Relaxed surfaces of ZrNbN2 (R-3m)

Miller indices refer to the conventional cell with roughly a = 3.2 Å, c = 15.6 Å. A slab's termination, or an adsorbate's site, needn't be the most stable one. Unless it was free, the lattice is the bulk crystal's, which may come from another functional.

A (10-14) slab (8 N, 4 Nb and 4 Zr atoms), relaxed in r2SCAN with the first 8 atoms held:
16
Lattice="3.1874 0 0 0 6.3411 0 0 0 21.7549" pbc="T T F"
N 1.594 1.593 9.748
Zr 0 0 9.754
Nb 0 3.171 9.754
N 1.594 4.748 9.759
N 0 0.009 12.007
Zr 1.594 1.602 12.001
N 0 3.195 11.996
Nb 1.594 4.773 12.001
N 0 3.186 7.358
N 0 0.072 7.477
Zr 1.594 4.746 7.576
Nb 1.594 1.694 7.697
Nb 0 6.249 14.058
Zr 0 3.197 14.179
N 1.594 1.53 14.278
N 1.594 4.757 14.397

A (10-14) slab (8 N, 4 Nb and 4 Zr atoms), relaxed in r2SCAN with the first 8 atoms held:
16
Lattice="3.1874 0 0 0 6.3411 0 0 0 21.7549" pbc="T T F"
N 0 3.186 6.108
N 0 0.072 6.227
Zr 1.594 4.746 6.326
Nb 1.594 1.694 6.447
Zr 0 0 8.504
N 1.594 1.593 8.498
Nb 0 3.171 8.504
N 1.594 4.748 8.509
N 0 0.072 10.741
Zr 1.594 1.651 10.713
N 0 3.27 10.83
Nb 1.594 4.875 10.959
Nb 0 6.238 12.844
N 1.594 1.573 12.989
Zr 0 3.218 12.991
N 1.594 4.771 13.263

A (10-14) slab with H added as an adsorbate (1 H, 16 N, 8 Nb and 8 Zr atoms), relaxed in r2SCAN with the first 16 atoms held:
33
Lattice="-6.3749 0 0 -3.1874 -6.3411 0 0 0 21.7549" pbc="T T F"
N -6.375 -3.155 6.108
N -3.187 -3.155 6.108
N -6.375 -6.269 6.227
N -3.187 -6.269 6.227
Zr -4.781 -1.595 6.326
Zr -1.594 -1.595 6.326
Nb -7.969 -4.647 6.447
Nb -4.781 -4.647 6.447
N -7.969 -4.748 8.498
N -4.781 -4.748 8.498
Nb -6.375 -3.171 8.504
Nb -3.187 -3.171 8.504
N -4.781 -1.593 8.509
N -1.594 -1.593 8.509
Zr -3.187 0 8.504
Zr 0 0 8.504
N -6.375 -6.266 10.72
N -3.188 -6.275 10.743
Zr -7.958 -4.709 10.735
Zr -4.792 -4.709 10.736
N -6.375 -3.074 10.837
N -3.188 -3.086 10.845
Nb -4.761 -1.45 10.962
Nb -1.615 -1.451 10.962
Nb -6.377 -0.096 12.853
N -7.996 -4.741 12.962
N -4.755 -4.739 12.962
Zr -6.375 -3.12 13.004
Zr -3.188 -3.119 13.017
Nb -3.187 -0.089 12.98
N -4.792 -1.583 13.239
N -1.585 -1.585 13.239
H -6.374 -6.241 14.796

A (10-14) slab with H added as an adsorbate (1 H, 16 N, 8 Nb and 8 Zr atoms), relaxed in r2SCAN with the first 16 atoms held:
33
Lattice="-6.3749 0 0 -3.1874 -6.3411 0 0 0 21.7549" pbc="T T F"
N -6.375 -3.155 6.108
N -3.187 -3.155 6.108
N -6.375 -6.269 6.227
N -3.187 -6.269 6.227
Zr -4.781 -1.595 6.326
Zr -1.594 -1.595 6.326
Nb -7.969 -4.647 6.447
Nb -4.781 -4.647 6.447
N -7.969 -4.748 8.498
N -4.781 -4.748 8.498
Nb -6.375 -3.171 8.504
Nb -3.187 -3.171 8.504
N -4.781 -1.593 8.509
N -1.594 -1.593 8.509
Zr -3.187 0 8.504
Zr 0 0 8.504
N -6.375 -6.258 10.738
N -3.187 -6.284 10.727
Zr -7.991 -4.675 10.735
Zr -4.759 -4.675 10.735
N -3.187 -3.076 10.799
N -6.375 -3.083 10.854
Nb -4.761 -1.47 10.97
Nb -1.614 -1.47 10.97
Nb -6.375 -0.12 12.838
Nb -3.187 -0.135 12.844
N -7.953 -4.784 12.959
N -4.797 -4.784 12.959
Zr -6.375 -3.147 13.025
N -4.778 -1.607 13.229
N -1.597 -1.607 13.229
Zr -3.187 -3.177 13.26
H -3.187 -3.42 15.149

A (10-14) slab with OH added as an adsorbate (1 H, 16 N, 8 Nb, 1 O and 8 Zr atoms), relaxed in r2SCAN with the first 16 atoms held:
34
Lattice="-6.3749 0 0 -3.1874 -6.3411 0 0 0 21.7549" pbc="T T F"
N -6.375 -3.155 6.108
N -3.187 -3.155 6.108
N -6.375 -6.269 6.227
N -3.187 -6.269 6.227
Zr -4.781 -1.595 6.326
Zr -1.594 -1.595 6.326
Nb -7.969 -4.647 6.447
Nb -4.781 -4.647 6.447
N -7.969 -4.748 8.498
N -4.781 -4.748 8.498
Nb -6.375 -3.171 8.504
Nb -3.187 -3.171 8.504
N -4.781 -1.593 8.509
N -1.594 -1.593 8.509
Zr -3.187 0 8.504
Zr 0 0 8.504
N -6.375 -6.262 10.734
N -3.189 -6.28 10.709
Zr -7.997 -4.679 10.734
Zr -4.752 -4.681 10.736
N -6.375 -3.088 10.845
N -3.188 -3.08 10.837
Nb -4.767 -1.466 10.965
Nb -1.609 -1.466 10.965
Nb -3.186 -0.156 12.834
Nb -6.372 -0.128 12.82
N -7.949 -4.795 12.958
N -4.796 -4.794 12.966
Zr -6.373 -3.158 12.999
N -4.77 -1.627 13.208
N -1.601 -1.626 13.209
Zr -3.185 -3.212 13.365
O -3.179 -3.385 15.332
H -3.085 -2.872 16.132

A (10-14) slab with OH added as an adsorbate (1 H, 16 N, 8 Nb, 1 O and 8 Zr atoms), relaxed in r2SCAN with the first 16 atoms held:
34
Lattice="-6.3749 0 0 -3.1874 -6.3411 0 0 0 21.7549" pbc="T T F"
N -6.375 -3.155 6.108
N -3.187 -3.155 6.108
N -6.375 -6.269 6.227
N -3.187 -6.269 6.227
Zr -4.781 -1.595 6.326
Zr -1.594 -1.595 6.326
Nb -7.969 -4.647 6.447
Nb -4.781 -4.647 6.447
N -7.969 -4.748 8.498
N -4.781 -4.748 8.498
Nb -6.375 -3.171 8.504
Nb -3.187 -3.171 8.504
N -4.781 -1.593 8.509
N -1.594 -1.593 8.509
Zr -3.187 0 8.504
Zr 0 0 8.504
N -9.521 -6.271 10.724
N -6.416 -6.271 10.724
Zr -7.969 -4.662 10.71
Zr -4.781 -4.706 10.741
Nb -1.594 -1.413 10.817
N -6.367 -3.084 10.884
N -3.195 -3.084 10.884
Nb -4.781 -1.513 10.992
Nb -6.263 -0.114 12.812
Nb -3.299 -0.114 12.812
N -7.969 -4.828 12.9
N -4.781 -4.758 12.967
N -1.594 -1.506 12.956
Zr -6.425 -3.161 13.16
Zr -3.137 -3.161 13.16
N -4.781 -1.647 13.302
O -7.969 -3.258 14.899
H -1.594 -2.46 15.439

A (10-14) slab (16 N, 8 Nb and 8 Zr atoms), relaxed in r2SCAN with the first 16 atoms held:
32
Lattice="-6.3749 0 0 -3.1874 -6.3411 0 0 0 21.7549" pbc="T T F"
N -6.375 -3.155 6.108
N -3.187 -3.155 6.108
N -6.375 -6.269 6.227
N -3.187 -6.269 6.227
Zr -4.781 -1.595 6.326
Zr -1.594 -1.595 6.326
Nb -7.969 -4.647 6.447
Nb -4.781 -4.647 6.447
N -7.969 -4.748 8.498
N -4.781 -4.748 8.498
Nb -6.375 -3.171 8.504
Nb -3.187 -3.171 8.504
N -4.781 -1.593 8.509
N -1.594 -1.593 8.509
Zr -3.187 0 8.504
Zr 0 0 8.504
N -6.375 -6.263 10.738
N -3.188 -6.263 10.738
Zr -7.969 -4.682 10.711
Zr -4.781 -4.682 10.711
N -6.375 -3.066 10.827
N -3.187 -3.066 10.827
Nb -4.781 -1.463 10.958
Nb -1.594 -1.463 10.958
Nb -6.375 -0.09 12.84
Nb -3.187 -0.09 12.84
N -7.968 -4.755 12.995
N -4.781 -4.755 12.995
Zr -6.375 -3.116 12.987
Zr -3.187 -3.116 12.987
N -4.781 -1.557 13.258
N -1.594 -1.557 13.258
